Relaxed structures from a DFT study of Si at the Σ9 (221)[1-10] symmetric tilt grain boundary in fcc Ir

They can include metastable forms and reference structures, such as a clean host or a free molecule. Learned potentials proposed many of the starting structures, and made any amorphous part.

A periodic cell (Ir151Si), relaxed in r2SCAN with the first 24 atoms held:
152
Lattice="5.4376 8.1564 0 -5.4376 8.1564 0 0 0 24.9579" pbc="T T T"
Ir -3.399 6.175 0.545
Ir -0.68 6.175 0.545
Ir 2.039 6.175 0.545
Ir -0.68 14.331 0.545
Ir -4.758 8.354 1.165
Ir -2.039 8.355 1.165
Ir 0.68 8.355 1.165
Ir 3.399 8.355 1.165
Ir -0.68 2.534 1.722
Ir -3.399 10.689 1.722
Ir -0.68 10.69 1.722
Ir 2.039 10.69 1.722
Ir -2.039 6.612 23.236
Ir 0.68 6.612 23.236
Ir 3.399 6.612 23.236
Ir 0.68 14.768 23.236
Ir -0.68 4.277 23.792
Ir 2.039 4.277 23.792
Ir -0.68 12.433 23.792
Ir 2.039 12.433 23.792
Ir 0.68 2.096 24.413
Ir -2.039 10.253 24.413
Ir 0.68 10.253 24.413
Ir 3.399 10.253 24.413
Ir -2.041 4.756 2.403
Ir 0.68 4.756 2.403
Ir -2.04 12.914 2.404
Ir 0.679 12.914 2.403
Ir -3.398 7.02 3.055
Ir -0.68 7.021 3.056
Ir 2.039 7.02 3.055
Ir -0.68 15.177 3.06
Ir 0.678 1.143 3.677
Ir -2.043 9.293 3.685
Ir 0.682 9.293 3.684
Ir 3.4 9.299 3.676
Ir -0.681 3.397 4.305
Ir 2.041 3.399 4.309
Ir -0.681 11.55 4.298
Ir 2.036 11.556 4.308
Ir -2.041 5.664 4.977
Ir 0.681 5.665 4.977
Ir 3.402 5.667 4.979
Ir 0.676 13.823 4.979
Ir -3.393 7.953 5.596
Ir -0.679 7.954 5.605
Ir 2.035 7.954 5.596
Ir 4.758 7.95 5.602
Ir 0.682 2.038 6.245
Ir -2.035 10.201 6.242
Ir 0.676 10.2 6.24
Ir 3.396 10.195 6.243
Ir -0.679 4.286 6.88
Ir 2.043 4.287 6.879
Ir 2.036 12.442 6.879
Ir -0.68 12.459 6.918
Ir -2.039 6.572 7.501
Ir 0.68 6.571 7.501
Ir 3.402 6.571 7.523
Ir 0.678 14.728 7.521
Ir -3.4 8.833 8.169
Ir -0.68 8.842 8.175
Ir 2.038 8.834 8.169
Ir 4.757 8.836 8.175
Ir 0.684 2.93 8.811
Ir -2.032 11.111 8.808
Ir 0.674 11.108 8.808
Ir 3.395 11.086 8.81
Ir -3.411 5.215 9.42
Ir -0.681 5.21 9.423
Ir 2.05 5.215 9.421
Si -0.681 13.358 9.376
Ir -4.763 7.46 10.067
Ir -2.042 7.48 10.065
Ir 0.682 7.48 10.066
Ir 3.403 7.462 10.069
Ir -0.679 1.532 10.766
Ir -3.402 9.697 10.759
Ir -0.68 9.713 10.756
Ir 2.042 9.695 10.761
Ir -2.037 3.881 11.315
Ir 0.676 3.882 11.316
Ir -2.033 12.04 11.294
Ir 0.673 12.04 11.294
Ir -3.404 6.053 11.928
Ir -0.68 6.059 11.926
Ir 2.044 6.053 11.928
Ir -0.68 14.197 11.881
Ir 0.681 1.982 13.024
Ir -2.039 10.137 13.018
Ir 0.68 10.136 13.019
Ir 3.398 10.139 13.024
Ir 4.758 7.945 13.63
Ir -3.402 7.954 13.638
Ir -0.68 7.963 13.633
Ir 2.042 7.955 13.638
Ir -2.04 5.62 14.193
Ir 0.676 5.621 14.195
Ir 3.4 5.619 14.194
Ir 0.673 13.775 14.194
Ir -0.681 3.397 14.879
Ir 2.036 3.397 14.88
Ir -0.681 11.55 14.878
Ir 2.039 11.554 14.879
Ir 0.676 1.13 15.53
Ir -2.043 9.288 15.529
Ir 0.681 9.287 15.529
Ir 3.4 9.286 15.53
Ir -0.679 15.168 16.145
Ir -3.399 7.013 16.151
Ir -0.68 7.014 16.151
Ir 2.04 7.013 16.151
Ir -2.04 4.758 16.779
Ir 0.68 4.758 16.78
Ir -2.039 12.914 16.78
Ir 0.679 12.913 16.779
Ir -0.68 10.646 17.449
Ir -0.68 2.489 17.451
Ir -3.399 10.645 17.45
Ir 2.039 10.645 17.45
Ir -4.76 8.36 18.078
Ir -2.04 8.361 18.076
Ir 0.68 8.361 18.076
Ir 3.399 8.36 18.078
Ir -3.399 6.116 18.715
Ir -0.68 6.115 18.714
Ir 2.039 6.116 18.715
Ir -0.68 14.272 18.715
Ir -2.039 3.87 19.352
Ir 0.679 3.87 19.352
Ir -2.04 12.027 19.352
Ir 0.68 12.026 19.352
Ir -0.68 1.585 19.98
Ir -3.399 9.741 19.979
Ir -0.68 9.741 19.978
Ir 2.039 9.741 19.979
Ir -4.759 7.474 20.651
Ir -2.04 7.474 20.651
Ir 0.679 7.474 20.651
Ir 3.398 7.473 20.651
Ir -3.399 5.218 21.277
Ir -0.681 5.218 21.277
Ir 2.038 5.218 21.277
Ir -0.68 13.374 21.277
Ir 0.68 2.943 21.9
Ir -2.039 11.1 21.9
Ir 0.68 11.1 21.899
Ir 3.399 11.1 21.9
Ir -3.397 8.835 22.553
Ir -0.679 8.836 22.553
Ir 2.04 8.835 22.553
Ir 4.759 8.835 22.553

A slab (Ir152Si), relaxed in r2SCAN with the first 24 atoms held:
153
Lattice="5.4376 8.1564 0 -5.4376 8.1564 0 0 0 36.75" pbc="T T F"
Ir -2.041 6.624 16.655
Ir 0.678 6.623 16.655
Ir 3.397 6.624 16.655
Ir 0.678 14.78 16.655
Ir -0.682 4.281 17.218
Ir 2.037 4.28 17.218
Ir -0.681 12.437 17.218
Ir 2.037 12.437 17.218
Ir 0.678 2.099 17.826
Ir -2.041 10.255 17.826
Ir 0.678 10.255 17.826
Ir 3.397 10.255 17.826
Ir -3.401 6.177 18.92
Ir -0.682 6.177 18.92
Ir 2.037 6.177 18.92
Ir -0.681 14.333 18.92
Ir -4.76 8.358 19.527
Ir -2.041 8.359 19.527
Ir 0.678 8.359 19.527
Ir 3.397 8.359 19.527
Ir -0.682 2.546 20.09
Ir -3.401 10.701 20.09
Ir -0.681 10.702 20.09
Ir 2.037 10.702 20.09
Si 2.035 4.134 6.105
Ir 0.672 2.021 6.479
Ir 0.676 10.116 6.503
Ir 3.394 10.115 6.504
Ir -2.04 10.177 6.481
Ir -0.684 7.933 7.077
Ir 4.755 7.932 7.078
Ir -3.403 7.971 7.071
Ir 2.034 7.952 7.06
Ir 0.675 5.681 7.595
Ir 3.393 5.683 7.594
Ir -2.047 5.723 7.694
Ir 0.678 13.878 7.694
Ir -0.724 3.442 8.23
Ir -0.644 11.599 8.231
Ir 2.035 11.61 8.206
Ir 2.035 3.403 8.345
Ir 0.671 1.144 8.957
Ir -2.036 9.301 8.957
Ir 0.68 9.289 8.957
Ir 3.393 9.288 8.958
Ir -3.401 7.022 9.591
Ir -0.677 7.007 9.594
Ir 2.035 6.989 9.575
Ir -0.689 15.164 9.594
Ir 0.676 4.748 10.2
Ir -2.041 4.758 10.2
Ir -2.04 12.902 10.2
Ir 0.678 12.915 10.201
Ir -0.689 2.49 10.858
Ir -3.402 10.63 10.91
Ir -0.676 10.647 10.857
Ir 2.036 10.648 10.859
Ir -4.764 8.377 11.486
Ir -2.043 8.377 11.487
Ir 0.678 8.374 11.47
Ir 3.39 8.373 11.47
Ir -3.402 6.13 12.147
Ir -0.685 6.127 12.142
Ir 2.036 6.124 12.138
Ir -0.681 14.283 12.143
Ir -2.042 3.886 12.763
Ir 0.675 3.883 12.764
Ir -2.039 12.039 12.764
Ir 0.678 12.042 12.763
Ir -0.688 1.596 13.398
Ir -3.401 9.74 13.409
Ir -0.676 9.752 13.398
Ir 2.037 9.753 13.399
Ir -4.762 7.481 14.074
Ir -2.042 7.481 14.074
Ir 0.678 7.477 14.067
Ir 3.394 7.477 14.067
Ir -3.402 5.227 14.697
Ir -0.684 5.227 14.696
Ir 2.035 5.226 14.692
Ir -0.683 13.383 14.696
Ir 0.678 2.955 15.314
Ir -2.042 11.112 15.314
Ir 0.678 11.113 15.317
Ir 3.396 11.113 15.317
Ir -3.401 8.847 15.967
Ir -0.679 8.847 15.963
Ir 2.037 8.847 15.959
Ir 4.752 8.846 15.963
Ir -2.041 4.768 20.785
Ir 0.678 4.769 20.786
Ir -2.041 12.925 20.786
Ir 0.678 12.925 20.786
Ir -3.4 7.034 21.428
Ir -0.681 7.034 21.428
Ir 2.038 7.034 21.428
Ir -0.681 15.191 21.428
Ir -2.041 9.304 22.05
Ir 0.677 1.147 22.05
Ir 0.677 9.303 22.05
Ir 3.396 9.303 22.05
Ir -0.682 3.4 22.676
Ir 2.037 3.4 22.676
Ir -0.682 11.557 22.676
Ir 2.037 11.556 22.676
Ir -2.04 5.675 23.345
Ir 0.679 5.675 23.346
Ir 3.397 5.675 23.346
Ir 0.679 13.832 23.346
Ir -3.399 7.962 23.983
Ir -0.68 7.962 23.983
Ir 2.039 7.962 23.983
Ir 4.758 7.962 23.983
Ir 0.679 2.046 24.601
Ir -2.04 10.203 24.601
Ir 0.678 10.203 24.602
Ir 3.397 10.203 24.602
Ir -0.682 4.299 25.27
Ir 2.037 4.299 25.27
Ir -0.682 12.456 25.27
Ir 2.036 12.456 25.27
Ir -2.04 6.57 25.886
Ir 0.679 6.57 25.886
Ir 3.398 6.57 25.886
Ir 0.679 14.726 25.886
Ir -3.397 8.821 26.549
Ir -0.678 8.821 26.549
Ir 2.041 8.821 26.549
Ir 4.76 8.821 26.549
Ir 0.68 2.93 27.143
Ir -2.039 11.086 27.143
Ir 0.68 11.086 27.143
Ir 3.399 11.086 27.143
Ir -3.398 5.224 27.784
Ir -0.679 5.224 27.784
Ir 2.04 5.224 27.784
Ir -0.679 13.38 27.784
Ir -4.759 7.517 28.538
Ir -2.04 7.517 28.538
Ir 0.678 7.517 28.538
Ir 3.397 7.517 28.538
Ir -0.683 1.631 29.047
Ir -3.401 9.787 29.047
Ir -0.682 9.787 29.047
Ir 2.036 9.787 29.047
Ir -2.041 3.848 29.663
Ir 0.678 3.848 29.663
Ir -2.041 12.004 29.663
Ir 0.678 12.004 29.663
Ir -3.399 6.023 30.245
Ir -0.68 6.023 30.245
Ir 2.039 6.023 30.245
Ir -0.68 14.18 30.245

A slab (Ir151Si), relaxed in r2SCAN with the first 24 atoms held:
152
Lattice="5.4376 8.1564 0 -5.4376 8.1564 0 0 0 36.75" pbc="T T F"
Ir -2.041 6.624 16.655
Ir 0.678 6.623 16.655
Ir 3.397 6.624 16.655
Ir 0.678 14.78 16.655
Ir -0.682 4.281 17.218
Ir 2.037 4.28 17.218
Ir -0.681 12.437 17.218
Ir 2.037 12.437 17.218
Ir 0.678 2.099 17.826
Ir -2.041 10.255 17.826
Ir 0.678 10.255 17.826
Ir 3.397 10.255 17.826
Ir -3.401 6.177 18.92
Ir -0.682 6.177 18.92
Ir 2.037 6.177 18.92
Ir -0.681 14.333 18.92
Ir -4.76 8.358 19.527
Ir -2.041 8.359 19.527
Ir 0.678 8.359 19.527
Ir 3.397 8.359 19.527
Ir -0.682 2.546 20.09
Ir -3.401 10.701 20.09
Ir -0.681 10.702 20.09
Ir 2.037 10.702 20.09
Ir 0.679 1.944 6.501
Ir -2.04 10.1 6.501
Ir 0.679 10.1 6.501
Ir 3.398 10.1 6.501
Ir -3.4 7.925 7.084
Ir -0.682 7.925 7.084
Ir 2.037 7.925 7.084
Ir 4.756 7.925 7.084
Ir -2.042 5.708 7.699
Ir 0.676 5.708 7.699
Ir 3.395 5.708 7.699
Ir 0.676 13.864 7.699
Ir -0.681 3.438 8.208
Ir 2.038 3.438 8.208
Ir -0.681 11.594 8.208
Ir 2.038 11.594 8.208
Ir 0.68 1.145 8.962
Ir -2.039 9.301 8.962
Ir 0.68 9.301 8.962
Ir 3.399 9.301 8.962
Ir -3.399 7.007 9.602
Ir -0.68 7.007 9.602
Ir 2.039 7.007 9.602
Ir -0.68 15.163 9.603
Ir -2.038 4.742 10.197
Ir 0.681 4.742 10.197
Ir -2.038 12.898 10.197
Ir 0.681 12.898 10.197
Ir -0.68 2.49 10.86
Ir -3.399 10.647 10.86
Ir -0.68 10.647 10.86
Ir 2.039 10.647 10.86
Ir -4.761 8.377 11.476
Ir -2.042 8.377 11.476
Ir 0.677 8.377 11.476
Ir 3.396 8.377 11.476
Ir -3.4 6.124 12.145
Ir -0.681 6.124 12.144
Ir 2.038 6.124 12.145
Ir -0.681 14.28 12.145
Ir -2.039 3.883 12.763
Ir 0.68 3.883 12.763
Ir -2.039 12.04 12.763
Ir 0.68 12.039 12.763
Ir -0.681 1.596 13.4
Ir -3.4 9.753 13.4
Ir -0.681 9.753 13.401
Ir 2.038 9.753 13.4
Ir -4.76 7.478 14.07
Ir -2.041 7.477 14.07
Ir 0.678 7.477 14.07
Ir 3.397 7.478 14.07
Ir -3.401 5.225 14.695
Ir -0.682 5.224 14.695
Ir 2.037 5.225 14.695
Ir -0.682 13.381 14.695
Ir 0.679 2.956 15.318
Ir -2.04 11.112 15.318
Ir 0.679 11.112 15.318
Ir 3.397 11.112 15.318
Ir -3.401 8.846 15.96
Ir -0.681 8.847 15.96
Ir 2.038 8.846 15.96
Ir 4.756 8.847 15.96
Ir -2.041 4.767 20.784
Ir 0.679 4.767 20.785
Ir -2.043 12.926 20.783
Ir 0.68 12.926 20.783
Ir -3.399 7.034 21.427
Ir -0.681 7.033 21.427
Ir 2.037 7.035 21.427
Ir -0.681 15.191 21.428
Ir -2.041 9.304 22.047
Ir 0.678 9.303 22.049
Ir 0.677 1.146 22.05
Ir 3.398 9.303 22.05
Ir -0.681 3.4 22.675
Ir 2.037 3.399 22.675
Ir -0.681 11.554 22.676
Ir 2.038 11.556 22.675
Ir -2.04 5.674 23.346
Ir 0.678 5.674 23.345
Ir 3.397 5.677 23.343
Ir 0.679 13.833 23.342
Ir -3.401 7.957 23.977
Ir -0.681 7.96 23.979
Ir 2.04 7.956 23.978
Ir 4.758 7.96 23.989
Ir 0.677 2.048 24.598
Ir -2.047 10.191 24.613
Ir 0.684 10.191 24.611
Ir 3.398 10.205 24.597
Ir -0.682 12.434 25.214
Ir -0.683 4.298 25.271
Ir 2.037 4.3 25.27
Ir 2.036 12.456 25.271
Ir -2.039 6.571 25.887
Ir 0.679 6.571 25.887
Ir 3.401 6.566 25.883
Ir 0.678 14.722 25.883
Ir -3.392 8.823 26.541
Ir 2.034 8.823 26.541
Ir -0.679 8.825 26.561
Ir 4.758 8.821 26.55
Ir 0.682 2.928 27.143
Ir -2.033 11.098 27.145
Ir 0.672 11.097 27.143
Ir 3.395 11.084 27.142
Ir -3.406 5.232 27.791
Ir -0.68 5.223 27.784
Ir 2.047 5.234 27.792
Ir -0.68 13.381 27.771
Ir -4.766 7.524 28.534
Ir -2.047 7.521 28.533
Ir 0.685 7.521 28.533
Ir 3.403 7.525 28.535
Ir -0.682 1.642 29.041
Ir -3.408 9.787 29.052
Ir -0.683 9.807 29.053
Ir 2.044 9.786 29.053
Ir -2.056 3.85 29.667
Ir 0.696 3.851 29.666
Ir -2.056 12.009 29.659
Ir 0.696 12.005 29.66
Si -0.679 14.126 30.101
Ir -0.681 6.027 30.242
Ir -3.4 6.034 30.26
Ir 2.039 6.035 30.261

A slab (Ir151), relaxed in r2SCAN with the first 24 atoms held:
151
Lattice="5.4376 8.1564 0 -5.4376 8.1564 0 0 0 36.75" pbc="T T F"
Ir -2.041 6.623 16.655
Ir 0.678 6.623 16.655
Ir 3.397 6.623 16.655
Ir 0.678 14.78 16.655
Ir -0.681 4.28 17.218
Ir 2.038 4.28 17.218
Ir -0.681 12.437 17.218
Ir 2.038 12.437 17.218
Ir 0.678 2.099 17.826
Ir -2.041 10.255 17.826
Ir 0.678 10.255 17.826
Ir 3.397 10.255 17.826
Ir -3.4 6.177 18.92
Ir -0.681 6.177 18.92
Ir 2.038 6.177 18.92
Ir -0.681 14.333 18.92
Ir -4.76 8.359 19.527
Ir -2.041 8.359 19.527
Ir 0.678 8.359 19.527
Ir 3.397 8.359 19.527
Ir -0.681 2.545 20.09
Ir -3.4 10.702 20.09
Ir -0.681 10.702 20.09
Ir 2.038 10.702 20.09
Ir 0.677 1.945 6.501
Ir -2.041 10.101 6.502
Ir 0.677 10.101 6.501
Ir 3.396 10.102 6.502
Ir -3.402 7.926 7.084
Ir -0.683 7.926 7.084
Ir 2.036 7.926 7.084
Ir 4.754 7.926 7.084
Ir -2.044 5.709 7.699
Ir 0.675 5.709 7.699
Ir 3.394 5.709 7.699
Ir 0.675 13.866 7.699
Ir -0.683 3.439 8.208
Ir 2.036 3.439 8.208
Ir -0.683 11.596 8.208
Ir 2.036 11.596 8.208
Ir 0.678 1.146 8.962
Ir -2.04 9.303 8.962
Ir 0.678 9.303 8.962
Ir 3.397 9.303 8.962
Ir -3.4 7.008 9.602
Ir -0.681 7.008 9.602
Ir 2.037 7.008 9.602
Ir -0.681 15.164 9.603
Ir -2.039 4.743 10.197
Ir 0.68 4.743 10.197
Ir -2.039 12.9 10.197
Ir 0.68 12.9 10.197
Ir -0.682 2.491 10.86
Ir -3.401 10.648 10.86
Ir -0.682 10.648 10.86
Ir 2.037 10.648 10.86
Ir -4.762 8.377 11.476
Ir -2.043 8.378 11.476
Ir 0.676 8.378 11.476
Ir 3.394 8.377 11.476
Ir -3.401 6.125 12.145
Ir -0.682 6.125 12.144
Ir 2.037 6.125 12.145
Ir -0.682 14.281 12.144
Ir -2.04 3.884 12.763
Ir 0.679 3.884 12.763
Ir -2.04 12.04 12.763
Ir 0.679 12.04 12.763
Ir -0.682 1.597 13.4
Ir -3.401 9.754 13.4
Ir -0.682 9.754 13.4
Ir 2.037 9.753 13.4
Ir -4.76 7.478 14.07
Ir -2.042 7.478 14.07
Ir 0.677 7.478 14.07
Ir 3.396 7.479 14.07
Ir -3.402 5.225 14.695
Ir -0.683 5.225 14.695
Ir 2.036 5.225 14.696
Ir -0.683 13.382 14.695
Ir 0.678 2.956 15.317
Ir -2.041 11.113 15.318
Ir 0.678 11.113 15.318
Ir 3.397 11.113 15.318
Ir -3.401 8.847 15.96
Ir -0.682 8.847 15.96
Ir 2.037 8.847 15.96
Ir 4.756 8.847 15.96
Ir -2.042 4.767 20.782
Ir 0.679 4.767 20.782
Ir -2.041 12.925 20.782
Ir 0.678 12.925 20.783
Ir -3.399 7.033 21.428
Ir -0.681 7.034 21.428
Ir 2.038 7.034 21.428
Ir -0.681 15.19 21.426
Ir 0.677 1.148 22.046
Ir 3.397 9.303 22.046
Ir -2.039 9.306 22.052
Ir 0.676 9.306 22.052
Ir -0.681 3.4 22.672
Ir 2.038 3.398 22.673
Ir -0.681 11.565 22.695
Ir 2.038 11.555 22.673
Ir -2.04 5.674 23.341
Ir 0.679 5.673 23.34
Ir 3.397 5.679 23.346
Ir 0.679 13.835 23.346
Ir -3.397 7.962 23.972
Ir -0.68 7.961 23.977
Ir 2.037 7.961 23.972
Ir 4.758 7.958 23.984
Ir 0.678 2.046 24.594
Ir -2.047 10.196 24.619
Ir 0.685 10.196 24.619
Ir 3.397 10.203 24.594
Ir -0.682 4.296 25.261
Ir 2.041 4.301 25.266
Ir -0.681 12.459 25.267
Ir 2.032 12.457 25.267
Ir -2.036 6.566 25.88
Ir 0.678 6.565 25.88
Ir 3.402 6.57 25.888
Ir 0.677 14.726 25.888
Ir -3.394 8.815 26.539
Ir 2.038 8.815 26.538
Ir 4.76 8.816 26.54
Ir -0.678 8.827 26.552
Ir 0.68 2.925 27.134
Ir -2.033 11.096 27.144
Ir 0.675 11.096 27.145
Ir 3.399 11.081 27.133
Ir -3.416 5.233 27.79
Ir -0.679 5.214 27.765
Ir 2.058 5.231 27.79
Ir -0.679 13.415 27.883
Ir -4.744 7.502 28.496
Ir -2.038 7.533 28.508
Ir 0.678 7.533 28.506
Ir 3.385 7.503 28.498
Ir -0.683 1.601 29.032
Ir -3.403 9.791 29.048
Ir 2.038 9.79 29.048
Ir -0.682 9.811 29.052
Ir -2.059 12.019 29.636
Ir 0.698 12.018 29.638
Ir -2.041 3.818 29.652
Ir 0.679 3.817 29.652
Ir -3.31 6.018 30.225
Ir -0.68 6.011 30.221
Ir 1.949 6.019 30.225

A slab (Ir151Si), relaxed in r2SCAN with the first 24 atoms held:
152
Lattice="5.4376 8.1564 0 -5.4376 8.1564 0 0 0 36.75" pbc="T T F"
Ir -2.041 6.624 16.655
Ir 0.678 6.623 16.655
Ir 3.397 6.624 16.655
Ir 0.678 14.78 16.655
Ir -0.682 4.281 17.218
Ir 2.037 4.28 17.218
Ir -0.681 12.437 17.218
Ir 2.037 12.437 17.218
Ir 0.678 2.099 17.826
Ir -2.041 10.255 17.826
Ir 0.678 10.255 17.826
Ir 3.397 10.255 17.826
Ir -3.401 6.177 18.92
Ir -0.682 6.177 18.92
Ir 2.037 6.177 18.92
Ir -0.681 14.333 18.92
Ir -4.76 8.358 19.527
Ir -2.041 8.359 19.527
Ir 0.678 8.359 19.527
Ir 3.397 8.359 19.527
Ir -0.682 2.546 20.09
Ir -3.401 10.701 20.09
Ir -0.681 10.702 20.09
Ir 2.037 10.702 20.09
Ir 0.678 1.944 6.501
Ir -2.041 10.1 6.501
Ir 0.678 10.1 6.501
Ir 3.397 10.1 6.501
Ir -3.402 7.925 7.083
Ir -0.683 7.925 7.083
Ir 2.036 7.925 7.083
Ir 4.755 7.925 7.083
Ir -2.043 5.708 7.698
Ir 0.675 5.708 7.698
Ir 3.394 5.708 7.698
Ir 0.675 13.865 7.698
Ir -0.682 3.438 8.208
Ir 2.037 3.438 8.208
Ir -0.682 11.595 8.208
Ir 2.036 11.595 8.208
Ir 0.679 1.145 8.962
Ir -2.04 9.301 8.962
Ir 0.679 9.301 8.962
Ir 3.398 9.301 8.962
Ir -3.4 7.007 9.602
Ir -0.681 7.007 9.602
Ir 2.038 7.007 9.602
Ir -0.681 15.164 9.602
Ir -2.039 4.742 10.197
Ir 0.68 4.742 10.197
Ir -2.039 12.899 10.197
Ir 0.68 12.899 10.197
Ir -0.681 2.49 10.86
Ir -3.4 10.647 10.86
Ir -0.681 10.647 10.86
Ir 2.038 10.647 10.86
Ir -4.762 8.377 11.476
Ir -2.043 8.377 11.476
Ir 0.676 8.377 11.476
Ir 3.395 8.377 11.476
Ir -3.401 6.124 12.144
Ir -0.682 6.124 12.144
Ir 2.037 6.124 12.144
Ir -0.682 14.28 12.144
Ir -2.04 3.883 12.763
Ir 0.679 3.883 12.763
Ir -2.04 12.04 12.763
Ir 0.679 12.04 12.763
Ir -0.682 1.596 13.4
Ir -3.4 9.753 13.4
Ir -0.682 9.753 13.4
Ir 2.037 9.753 13.4
Ir -4.76 7.478 14.069
Ir -2.042 7.478 14.069
Ir 0.677 7.478 14.069
Ir 3.396 7.478 14.069
Ir -3.401 5.225 14.695
Ir -0.683 5.225 14.695
Ir 2.036 5.225 14.695
Ir -0.683 13.381 14.695
Ir 0.678 2.955 15.317
Ir -2.04 11.112 15.318
Ir 0.678 11.112 15.318
Ir 3.397 11.112 15.318
Ir -3.401 8.846 15.96
Ir -0.682 8.846 15.96
Ir 2.037 8.847 15.96
Ir 4.756 8.847 15.96
Ir -2.041 4.766 20.787
Ir 0.678 4.768 20.783
Ir -2.041 12.921 20.784
Ir 0.679 12.924 20.784
Ir -3.399 7.031 21.429
Ir -0.681 7.032 21.429
Ir 2.04 7.031 21.425
Ir -0.682 15.186 21.425
Ir 0.678 1.144 22.045
Ir 0.678 9.3 22.046
Ir 3.397 9.299 22.048
Ir -2.041 9.297 22.059
Ir -0.682 3.394 22.674
Ir 2.034 3.394 22.675
Ir -0.679 11.551 22.675
Ir 2.037 11.551 22.675
Ir -2.04 5.671 23.344
Ir 0.678 5.667 23.341
Ir 3.398 5.664 23.342
Ir 0.681 13.823 23.341
Ir -3.402 7.956 23.992
Ir -0.677 7.955 23.991
Ir 2.041 7.955 23.978
Ir 4.756 7.954 23.979
Ir 0.68 2.037 24.602
Ir -2.04 10.195 24.593
Ir 0.677 10.194 24.601
Ir 3.398 10.194 24.598
Ir -0.682 4.292 25.271
Ir 2.033 4.287 25.262
Ir -0.677 12.444 25.264
Ir 2.038 12.449 25.27
Ir -2.039 6.569 25.893
Ir 0.666 6.572 25.865
Ir 3.398 6.557 25.87
Ir 0.694 14.729 25.866
Ir 2.041 8.805 26.545
Ir 4.759 8.806 26.547
Ir -3.394 8.823 26.563
Ir -0.682 8.823 26.563
Ir 0.682 2.919 27.148
Ir 0.678 11.076 27.146
Ir 3.399 11.072 27.137
Ir -2.039 11.124 27.193
Ir -3.396 5.232 27.778
Ir -0.681 5.232 27.777
Ir 2.033 5.229 27.758
Ir -0.673 13.384 27.76
Ir 3.396 7.458 28.542
Ir -4.766 7.504 28.561
Ir -2.041 7.529 28.552
Ir 0.686 7.503 28.561
Ir -0.685 1.591 29.038
Ir 2.042 9.748 29.038
Ir -3.414 9.821 29.079
Ir -0.664 9.813 29.078
Si -2.035 11.957 29.617
Ir -2.04 3.829 29.662
Ir 0.595 3.819 29.656
Ir 0.758 11.977 29.655
Ir 2.084 5.871 30.23
Ir -3.401 6.008 30.247
Ir -0.676 6.009 30.248
Ir -0.723 14.032 30.232
